Relaxed point defects in Cu10Hg3Zn2Sn5S20 (C2)

Each is one defect in a periodic cell, named by the atoms that it adds and removes. Nearby atoms may have rearranged, and its site needn't be the most stable one. Unless it was free, the lattice is the bulk crystal's, which may come from another functional.

One interstitial S atom (Cu30Hg9S61Sn15Zn6), relaxed in r2SCAN:
121
Lattice="6.1089 -8.263 -0.001 6.1089 8.263 -0.001 -0.2059 0 24.6154" pbc="T T T"
S 4.072 -4.057 0.605
S 4.107 1.432 0.616
S 10.192 -1.345 0.709
Cu 2.402 0.034 1.252
Cu 8.504 2.787 1.262
Cu 8.519 -2.738 1.385
S 6.806 -6.902 2.033
S 6.786 -1.403 2.047
S 6.799 4.126 2.022
Sn 4.813 -2.749 2.528
Sn 4.842 2.767 2.521
Sn 10.947 0.04 2.556
S 2.843 -1.395 2.99
S 8.952 1.361 3.003
S 8.969 -4.191 3.073
Cu 7.227 -5.485 3.784
Cu 7.242 0.047 3.768
Cu 7.238 5.561 3.757
S 5.571 -4.048 4.452
S 5.584 1.467 4.451
S 5.588 6.985 4.467
Hg 9.661 -2.717 5.047
Hg 3.534 0.027 5.008
Hg 9.631 2.779 5.03
S 7.619 -1.269 5.617
S 1.508 1.479 5.634
S 7.61 4.251 5.607
Cu 5.998 -2.738 6.3
Cu 12.108 0.02 6.32
Cu 6.001 2.775 6.298
S 4.254 -1.42 7.001
S 10.36 1.33 7.01
S 4.261 4.081 7.025
Sn 2.274 -2.735 7.53
Sn 8.382 0.013 7.542
Sn 2.279 2.77 7.548
S 6.47 -4.08 8.106
S 6.47 1.431 8.099
S 6.469 6.933 8.112
Cu 4.745 -5.482 8.726
Cu 4.741 0.034 8.716
Cu 4.741 5.539 8.737
S 9.058 -1.44 9.394
S 2.952 1.315 9.396
S 9.056 4.069 9.37
Zn 7.177 -2.758 9.918
Zn 1.068 0.001 9.914
Zn 7.174 2.76 9.907
S 5.302 -6.934 10.433
S 5.3 -1.419 10.42
S 5.299 4.085 10.44
Cu 3.533 -2.744 11.068
Cu 9.655 -0.004 11.107
Cu 3.54 2.754 11.109
S 7.908 -4.108 11.703
S 1.797 -1.354 11.688
S 7.909 1.403 11.681
Sn 5.991 -5.509 12.283
Sn 5.987 0.014 12.264
Sn 5.991 5.514 12.286
S 4.072 -4.098 12.844
S 10.191 -1.351 12.898
S 4.078 1.408 12.898
Cu 8.441 2.783 13.446
Cu 8.45 -2.751 13.49
Cu 2.328 0.015 13.464
S 6.683 -6.925 14.148
S 6.674 -1.411 14.119
S 6.68 4.095 14.146
Zn 4.79 -2.739 14.614
Zn 10.919 0.007 14.681
Zn 4.798 2.783 14.673
S 2.902 -1.447 15.16
S 9.05 1.353 15.152
S 2.926 4.093 15.219
Cu 7.233 0.107 15.759
Cu 7.262 -5.484 15.856
Cu 7.232 5.538 15.86
S 5.496 -4.087 16.388
S 5.504 1.448 16.479
S 5.533 6.97 16.492
Sn 3.591 -0.003 16.988
Sn 9.714 2.76 17.034
Sn 9.735 -2.721 17.065
S 7.78 -1.304 17.467
S 1.64 1.359 17.586
S 7.76 4.091 17.561
Cu 5.883 -2.551 17.994
Cu -0.09 0.052 18.317
Cu 6.068 2.734 18.308
S 4.328 -1.245 18.95
S 10.414 1.45 18.96
S 4.565 4.335 18.993
Hg 2.873 2.509 19.479
S 7.145 -3.499 19.578
Hg 2.33 -2.746 19.581
Hg 8.48 -0.152 19.657
S 6.452 1.418 20.148
S 6.44 7.037 20.181
Cu 4.819 -0.02 20.851
Cu 4.798 5.608 20.901
Cu 4.339 -5.735 20.972
S 6.423 -4.963 21.014
S 2.921 -4.139 21.644
S 9.179 -1.404 21.733
S 3.167 1.324 21.695
Sn 7.219 -2.867 22.095
Sn 1.056 0.114 22.091
Sn 7.105 2.723 22.107
S 5.223 -1.528 22.519
S 5.181 4.118 22.608
S 5.079 -7.038 22.768
Cu 3.476 -2.73 23.396
Cu 3.496 2.797 23.433
Cu 9.475 -0.051 23.534
S 1.83 -1.242 23.988
S 7.849 1.457 24.06
S 7.992 -4.014 24.15
Hg 5.959 -5.452 24.603
Hg 5.865 -0.119 24.564
Hg 5.949 5.562 24.601
